Relaxed point defects in Co7Fe2Al6 (R-3m)

Each is one defect in a periodic cell, named by the atoms that it adds and removes. Nearby atoms may have rearranged, and its site needn't be the most stable one. Unless it was free, the lattice is the bulk crystal's, which may come from another functional.

One interstitial H atom (Al6Co7Fe2H, net moment 10.4 μB), relaxed in r2SCAN with the lattice free:
16
Lattice="-3.9728 -2.2937 -3.2469 -4.0085 2.3183 3.2731 -7.9849 4.6553 -3.247" pbc="T T T"
H -11.154 2.815 -5.595
Fe -11.948 2.356 -4.021
Co -9.929 1.202 -3.234
Fe -7.932 0.043 -2.421
Al -13.927 3.513 -2.419
Al -9.909 3.534 -2.439
Co -5.941 -1.121 -1.615
Co -7.945 2.349 -1.615
Co -11.925 2.37 -1.59
Al -9.902 1.174 -0.784
Al -5.969 1.176 -0.818
Al -11.949 4.72 -0.784
Co -3.953 0.028 0.013
Co -9.954 3.508 0.012
Al -7.964 2.358 0.828
Co -5.976 1.172 1.62
